Relaxed structures from a DFT study of the C vacancy at the perfect 60° dislocation in C (Fd-3m)

They can include metastable forms and reference structures, such as a clean host or a free molecule. Learned potentials proposed many of the starting structures, and made any amorphous part.

The defect in the dipole's cell (C575, charge -2), relaxed in r2SCAN with forces of up to 0.11 eV/Å left:
575
Lattice="12.0139 -12.4428 -0.6618 14.2418 12.4428 0.4701 0 0 10.0687" pbc="T T T"
C 11.357 -0.29 -0.094
C 12.967 -10.642 0.016
C 10.11 -10.099 0.032
C 14.499 -10.135 0.037
C 10.182 -2.403 0.029
C 14.501 -2.345 0.028
C 11.56 -1.85 -0.006
C 15.925 -1.796 0.032
C 15.683 -0.239 -0.039
C 17.036 0.315 -0.032
C 10.233 -8.562 0.081
C 14.609 -8.585 0.071
C 11.698 -8.051 0.07
C 16.13 -8.09 0.106
C 11.738 -6.508 0.084
C 16.149 -6.509 0.114
C 8.877 -6.014 0.137
C 13.192 -5.987 0.078
C 8.87 -4.51 0.125
C 13.163 -4.433 0.065
C 17.614 -4.373 0.142
C 10.268 -3.951 0.077
C 14.604 -3.904 0.067
C 7.423 -2.12 0.139
C 7.442 -6.5 0.207
C 17.641 -5.978 0.156
C 19.114 -3.796 0.194
C 19.058 -2.159 0.168
C 7.208 -0.68 0.197
C 6.016 -4.046 0.319
C 20.806 -1.669 0.314
C 4.584 -4.476 0.386
C 6.042 -2.589 0.354
C 25.491 -0.261 0.422
C 21.2 -0.11 0.378
C 22.681 0.316 0.43
C 3.327 -1.866 0.518
C 22.869 1.863 0.504
C 3.566 -0.315 0.627
C 0.751 0.255 0.629
C 21.655 4.454 0.65
C 5.079 0.118 0.692
C 20.166 2.556 0.671
C 20.222 4.016 0.712
C 5.435 1.658 0.752
C 18.804 6.478 0.833
C 19.06 0.615 0.938
C 7.209 2.149 0.907
C 18.813 2.077 0.941
C 7.143 3.772 0.886
C 8.648 4.353 0.935
C 17.388 4.493 0.929
C 8.617 5.962 0.917
C 17.372 5.995 0.916
C 11.662 3.89 1.009
C 15.993 3.934 0.993
C 13.103 4.421 1.007
C 13.066 5.976 0.988
C 10.109 6.495 0.956
C 14.518 6.497 0.976
C 14.549 8.041 0.984
C 10.124 8.08 0.96
C 11.643 8.577 0.991
C 16.008 8.553 0.965
C 11.747 10.131 1.021
C 16.109 10.095 1.003
C 13.276 10.636 1.038
C 9.239 -0.34 1.148
C 10.594 0.222 1.137
C 10.344 1.779 1.051
C 14.7 1.839 1.101
C 11.772 2.332 1.055
C 16.067 2.38 1.065
C 13.523 -0.267 1.196
C 14.913 0.277 1.187
C 10.79 -10.628 1.275
C 12.286 -10.116 1.282
C 12.402 -8.57 1.318
C 13.893 -8.059 1.329
C 13.926 -6.503 1.34
C 11.021 -5.994 1.35
C 10.998 -4.454 1.336
C 15.37 -4.413 1.345
C 12.416 -3.92 1.315
C 12.316 -2.364 1.273
C 16.742 -2.294 1.333
C 9.45 -1.92 1.284
C 13.721 -1.828 1.261
C 17.851 -0.136 1.276
C 9.55 -8.037 1.362
C 9.587 -6.517 1.38
C 18.394 -6.509 1.441
C 15.403 -5.985 1.358
C 8.166 -4.051 1.411
C 16.838 -3.863 1.37
C 8.132 -2.583 1.356
C 18.217 -1.68 1.365
C 6.728 -6.006 1.508
C 6.736 -4.529 1.525
C 19.875 -4.327 1.48
C 21.407 -3.824 1.547
C 21.485 -2.25 1.576
C 23.085 -1.772 1.625
C 20.519 0.513 1.61
C 3.89 -3.941 1.684
C 3.958 -2.424 1.734
C 5.363 -2.011 1.698
C 23.329 -0.227 1.675
C 24.836 0.267 1.695
C 20.839 1.993 1.843
C 22.261 2.41 1.815
C 7.132 -0.62 1.896
C 5.662 -0.495 1.932
C 1.413 -0.274 1.88
C 2.936 0.226 1.906
C 22.35 3.929 1.869
C 3.168 1.767 1.956
C 4.767 2.239 2.007
C 4.849 3.811 2.04
C 19.519 4.505 2.034
C 6.383 4.307 2.112
C 19.524 5.985 2.05
C 8.045 1.681 2.231
C 9.427 3.849 2.225
C 18.108 3.997 2.174
C 10.895 4.401 2.248
C 15.261 4.445 2.248
C 10.857 5.973 2.23
C 15.234 5.985 2.228
C 7.867 6.492 2.151
C 12.333 6.492 2.243
C 16.663 6.514 2.188
C 12.36 8.05 2.249
C 16.694 8.029 2.201
C 8.345 0.151 2.304
C 12.543 1.816 2.347
C 16.827 1.892 2.331
C 9.529 2.282 2.267
C 13.943 2.352 2.334
C 18.163 2.476 2.252
C 13.845 3.909 2.277
C 13.848 8.562 2.254
C 13.956 10.11 2.285
C 15.447 10.622 2.286
C 11.355 -0.29 2.433
C 12.744 0.253 2.423
C 12.966 -10.642 2.532
C 14.502 -2.341 2.546
C 11.56 -1.852 2.516
C 15.713 -0.234 2.489
C 17.101 0.342 2.484
C 10.137 -10.103 2.555
C 14.497 -10.134 2.554
C 10.243 -8.56 2.599
C 14.608 -8.584 2.588
C 11.703 -8.05 2.588
C 16.131 -8.088 2.623
C 11.741 -6.507 2.601
C 16.15 -6.507 2.631
C 13.194 -5.986 2.595
C 13.164 -4.432 2.582
C 10.27 -3.951 2.6
C 14.606 -3.901 2.584
C 10.183 -2.404 2.551
C 7.386 -2.04 2.568
C 15.934 -1.791 2.554
C 7.448 -6.498 2.726
C 8.883 -6.014 2.663
C 17.643 -5.977 2.674
C 8.874 -4.515 2.652
C 17.616 -4.366 2.658
C 19.117 -3.786 2.704
C 19.055 -2.16 2.685
C 6.021 -4.023 2.83
C 20.794 -1.669 2.826
C 4.587 -4.461 2.9
C 6.04 -2.549 2.856
C 25.498 -0.26 2.942
C 21.094 -0.125 2.871
C 22.667 0.313 2.933
C 3.335 -1.865 3.041
C 22.918 1.861 3.032
C 0.75 0.255 3.147
C 3.59 -0.32 3.16
C 5.179 0.12 3.229
C 20.218 2.542 3.209
C 20.237 4.018 3.237
C 21.67 4.456 3.17
C 5.468 1.66 3.275
C 18.809 6.494 3.346
C 7.204 2.143 3.425
C 7.145 3.771 3.407
C 17.388 4.511 3.434
C 8.618 5.961 3.436
C 17.374 6.01 3.42
C 18.874 2.035 3.523
C 11.66 3.889 3.529
C 15.994 3.944 3.503
C 8.648 4.351 3.454
C 13.103 4.421 3.528
C 13.066 5.976 3.507
C 10.11 6.494 3.474
C 14.517 6.498 3.495
C 14.549 8.043 3.503
C 10.126 8.077 3.478
C 11.645 8.575 3.509
C 16.009 8.556 3.483
C 11.753 10.128 3.539
C 16.112 10.097 3.525
C 10.549 0.222 3.645
C 10.334 1.776 3.57
C 14.711 1.843 3.609
C 11.768 2.329 3.577
C 16.085 2.396 3.57
C 13.279 10.635 3.556
C 9.153 -0.36 3.658
C 13.526 -0.262 3.707
C 14.914 0.28 3.698
C 10.802 -10.628 3.799
C 12.292 -10.117 3.803
C 12.405 -8.57 3.838
C 13.894 -8.058 3.847
C 12.419 -3.918 3.833
C 12.319 -2.362 3.79
C 9.432 -1.903 3.793
C 13.724 -1.825 3.778
C 17.916 -0.158 3.819
C 9.563 -8.034 3.881
C 9.595 -6.517 3.898
C 13.927 -6.502 3.858
C 11.025 -5.992 3.868
C 15.404 -5.984 3.876
C 11.002 -4.453 3.854
C 15.371 -4.412 3.862
C 8.149 -4.009 3.914
C 16.839 -3.862 3.888
C 8.097 -2.495 3.857
C 16.74 -2.292 3.851
C 18.223 -1.692 3.886
C 18.395 -6.507 3.959
C 6.734 -5.992 4.021
C 6.735 -4.514 4.036
C 19.877 -4.321 3.997
C 21.408 -3.823 4.063
C 21.488 -2.248 4.092
C 23.082 -1.775 4.138
C 3.899 -3.932 4.202
C 5.408 -2 4.223
C 23.318 -0.232 4.186
C 24.836 0.267 4.21
C 20.602 0.49 4.157
C 19.131 0.618 4.197
C 3.98 -2.414 4.256
C 22.305 2.419 4.334
C 1.409 -0.273 4.394
C 2.927 0.226 4.416
C 20.904 2.009 4.362
C 22.37 3.938 4.388
C 5.758 -0.527 4.51
C 3.166 1.768 4.468
C 4.768 2.242 4.521
C 19.527 4.53 4.54
C 4.849 3.814 4.556
C 6.383 4.309 4.628
C 19.529 6.004 4.561
C 18.144 2.585 4.725
C 9.425 3.845 4.744
C 18.1 4.051 4.669
C 10.856 5.972 4.748
C 15.239 5.986 4.746
C 7.867 6.493 4.668
C 16.669 6.512 4.706
C 16.699 8.032 4.718
C 8.045 1.659 4.76
C 16.833 1.918 4.836
C 9.527 2.274 4.786
C 13.857 3.909 4.797
C 10.895 4.399 4.767
C 15.273 4.445 4.769
C 12.333 6.492 4.762
C 12.36 8.05 4.768
C 13.847 8.562 4.772
C 13.955 10.11 4.804
C 15.444 10.622 4.804
C 11.359 -0.288 4.944
C 8.4 0.109 4.894
C 12.754 0.258 4.934
C 12.56 1.817 4.867
C 13.974 2.356 4.855
C 11.562 -1.848 5.03
C 15.685 -0.226 4.992
C 17.039 0.336 4.983
C 12.969 -10.642 5.053
C 10.14 -10.102 5.081
C 14.5 -10.135 5.073
C 10.245 -8.56 5.121
C 14.61 -8.584 5.106
C 16.131 -8.089 5.141
C 11.704 -8.05 5.108
C 11.742 -6.506 5.12
C 16.151 -6.505 5.149
C 13.195 -5.984 5.114
C 13.165 -4.43 5.1
C 10.271 -3.946 5.112
C 14.607 -3.899 5.102
C 10.183 -2.4 5.064
C 14.503 -2.338 5.063
C 15.93 -1.786 5.069
C 7.455 -6.484 5.24
C 8.886 -6.005 5.171
C 17.644 -5.975 5.191
C 8.875 -4.503 5.159
C 17.617 -4.364 5.176
C 19.12 -3.784 5.224
C 19.059 -2.157 5.205
C 7.424 -2.116 5.173
C 7.209 -0.677 5.231
C 20.815 -1.668 5.346
C 4.585 -4.463 5.418
C 6.019 -4.038 5.353
C 6.043 -2.583 5.389
C 21.173 -0.125 5.401
C 25.491 -0.261 5.462
C 22.684 0.308 5.462
C 3.328 -1.865 5.553
C 22.925 1.861 5.559
C 3.566 -0.314 5.662
C 5.079 0.119 5.726
C 0.753 0.255 5.667
C 20.249 2.586 5.665
C 20.253 4.05 5.736
C 21.68 4.474 5.681
C 5.433 1.657 5.787
C 19.066 0.69 5.894
C 7.21 2.15 5.942
C 18.878 2.142 5.913
C 7.143 3.772 5.921
C 17.381 6.009 5.945
C 18.81 6.5 5.863
C 11.665 3.89 6.045
C 16.017 3.944 6.03
C 8.648 4.352 5.97
C 13.107 4.421 6.045
C 17.406 4.511 5.96
C 8.617 5.962 5.952
C 13.068 5.976 6.024
C 10.11 6.495 5.992
C 14.52 6.498 6.012
C 14.55 8.042 6.02
C 10.124 8.08 5.997
C 11.643 8.576 6.028
C 16.009 8.554 6
C 16.11 10.096 6.039
C 10.347 1.78 6.088
C 14.76 1.846 6.148
C 11.777 2.332 6.093
C 16.16 2.408 6.112
C 11.747 10.129 6.059
C 13.276 10.635 6.075
C 9.241 -0.339 6.184
C 13.539 -0.257 6.234
C 10.596 0.223 6.174
C 14.942 0.289 6.229
C 10.797 -10.628 6.322
C 12.29 -10.116 6.324
C 12.32 -2.358 6.308
C 9.452 -1.917 6.319
C 13.729 -1.819 6.297
C 17.889 -0.097 6.271
C 12.404 -8.569 6.357
C 13.894 -8.057 6.365
C 9.553 -8.035 6.399
C 9.59 -6.514 6.416
C 13.928 -6.501 6.375
C 11.023 -5.992 6.386
C 15.406 -5.982 6.393
C 11 -4.451 6.372
C 15.374 -4.406 6.379
C 8.169 -4.045 6.446
C 12.419 -3.915 6.35
C 16.843 -3.855 6.404
C 8.134 -2.579 6.391
C 16.748 -2.275 6.366
C 18.228 -1.666 6.395
C 18.394 -6.508 6.476
C 6.735 -5.99 6.541
C 19.875 -4.323 6.516
C 6.742 -4.519 6.559
C 21.404 -3.822 6.584
C 21.477 -2.245 6.618
C 20.492 0.53 6.606
C 3.892 -3.939 6.72
C 5.364 -2.009 6.734
C 23.075 -1.773 6.663
C 23.309 -0.229 6.715
C 24.83 0.268 6.735
C 3.959 -2.423 6.77
C 20.844 2.006 6.845
C 22.267 2.415 6.846
C 7.132 -0.619 6.932
C 1.413 -0.274 6.917
C 2.937 0.226 6.942
C 22.353 3.933 6.903
C 5.662 -0.495 6.967
C 3.169 1.767 6.992
C 4.767 2.238 7.042
C 19.539 4.563 7.05
C 4.849 3.811 7.075
C 6.383 4.307 7.146
C 19.536 6.019 7.077
C 18.154 4.034 7.191
C 7.866 6.492 7.184
C 16.67 6.509 7.225
C 16.697 8.027 7.236
C 8.346 0.151 7.339
C 8.045 1.682 7.265
C 9.53 2.282 7.301
C 18.413 2.568 7.268
C 9.427 3.849 7.26
C 13.858 3.908 7.312
C 10.896 4.401 7.283
C 15.276 4.443 7.286
C 10.857 5.973 7.265
C 15.24 5.983 7.263
C 12.334 6.493 7.279
C 12.36 8.05 7.285
C 13.848 8.562 7.29
C 13.955 10.11 7.322
C 15.447 10.621 7.322
C 12.561 1.816 7.378
C 17.016 1.91 7.443
C 13.974 2.353 7.368
C 11.36 -0.288 7.467
C 15.762 -0.205 7.527
C 12.754 0.256 7.457
C 17.187 0.387 7.535
C 12.967 -10.642 7.57
C 10.12 -10.1 7.597
C 14.497 -10.134 7.59
C 10.237 -8.56 7.637
C 14.609 -8.584 7.623
C 11.7 -8.05 7.624
C 11.741 -6.505 7.636
C 13.195 -5.984 7.63
C 13.167 -4.427 7.616
C 10.27 -3.952 7.635
C 14.611 -3.895 7.619
C 10.184 -2.403 7.586
C 14.512 -2.328 7.578
C 7.386 -2.039 7.603
C 11.562 -1.85 7.551
C 15.952 -1.774 7.588
C 16.13 -8.089 7.658
C 16.15 -6.507 7.665
C 8.878 -6.019 7.698
C 17.642 -5.977 7.707
C 8.872 -4.517 7.687
C 17.614 -4.369 7.692
C 19.112 -3.784 7.736
C 19.036 -2.166 7.719
C 7.438 -6.504 7.759
C 4.587 -4.462 7.938
C 6.021 -4.023 7.866
C 6.04 -2.549 7.892
C 20.773 -1.657 7.869
C 21.035 -0.114 7.916
C 25.493 -0.26 7.977
C 22.632 0.323 7.969
C 3.335 -1.867 8.077
C 22.884 1.866 8.072
C 20.021 2.534 8.057
C 3.591 -0.321 8.195
C 0.749 0.255 8.183
C 20.204 4.006 8.239
C 21.648 4.443 8.197
C 5.18 0.119 8.264
C 5.468 1.659 8.309
C 7.145 3.771 8.441
C 18.811 6.493 8.383
C 7.204 2.143 8.459
C 16.014 3.936 8.537
C 8.647 4.351 8.487
C 17.409 4.49 8.473
C 8.617 5.962 8.469
C 13.068 5.975 8.54
C 17.382 5.996 8.459
C 10.109 6.495 8.508
C 14.52 6.496 8.529
C 14.55 8.041 8.537
C 10.122 8.079 8.514
C 11.643 8.576 8.544
C 16.01 8.552 8.519
C 10.335 1.776 8.6
C 14.743 1.843 8.634
C 11.772 2.328 8.606
C 16.136 2.395 8.616
C 11.663 3.888 8.561
C 13.106 4.42 8.559
C 11.747 10.129 8.576
C 16.112 10.095 8.56
C 13.275 10.635 8.591
C 9.152 -0.361 8.691
C 13.538 -0.26 8.736
C 10.55 0.221 8.677
C 14.935 0.284 8.731
C 10.788 -10.627 8.832
C 12.286 -10.116 8.838
C 12.321 -2.361 8.822
C 9.431 -1.906 8.827
C 13.729 -1.822 8.811
C 12.402 -8.57 8.872
C 13.892 -8.059 8.881
C 9.543 -8.04 8.914
C 9.586 -6.523 8.932
C 13.925 -6.504 8.892
C 11.021 -5.995 8.902
C 15.402 -5.987 8.91
C 11.001 -4.455 8.888
C 15.37 -4.416 8.896
C 8.146 -4.014 8.949
C 12.419 -3.918 8.867
C 16.834 -3.869 8.922
C 8.095 -2.499 8.892
C 16.739 -2.303 8.881
C 18.205 -1.715 8.913
C 17.975 -0.16 8.924
C 18.393 -6.508 8.993
C 19.873 -4.322 9.032
C 6.724 -6.005 9.056
C 6.731 -4.523 9.071
C 21.403 -3.82 9.097
C 21.48 -2.24 9.129
C 3.899 -3.939 9.239
C 23.072 -1.771 9.172
C 23.303 -0.226 9.218
C 24.827 0.27 9.241
C 20.54 0.489 9.222
C 3.979 -2.418 9.292
C 5.408 -2.003 9.259
C 20.699 1.993 9.333
C 22.195 2.422 9.336
C 1.409 -0.274 9.427
C 2.927 0.226 9.45
C 22.334 3.927 9.416
C 5.757 -0.529 9.545
C 3.167 1.768 9.503
C 19.186 0.288 9.555
C 4.769 2.242 9.555
C 4.849 3.813 9.59
C 19.506 4.492 9.574
C 19.521 5.979 9.597
C 18.097 3.974 9.711
C 6.383 4.309 9.662
C 7.865 6.494 9.701
C 16.67 6.503 9.741
C 8.044 1.658 9.793
C 9.527 2.274 9.818
C 18.095 2.516 9.846
C 9.425 3.845 9.777
C 13.855 3.908 9.826
C 10.894 4.398 9.799
C 15.273 4.44 9.799
C 10.856 5.972 9.781
C 15.239 5.981 9.779
C 12.332 6.492 9.795
C 12.359 8.049 9.801
C 16.7 8.026 9.753
C 13.847 8.561 9.805
C 13.954 10.109 9.837
C 15.443 10.621 9.837
C 8.399 0.107 9.927
C 12.555 1.816 9.889
C 16.823 1.902 9.894
C 13.965 2.354 9.878
C 12.752 0.255 9.963
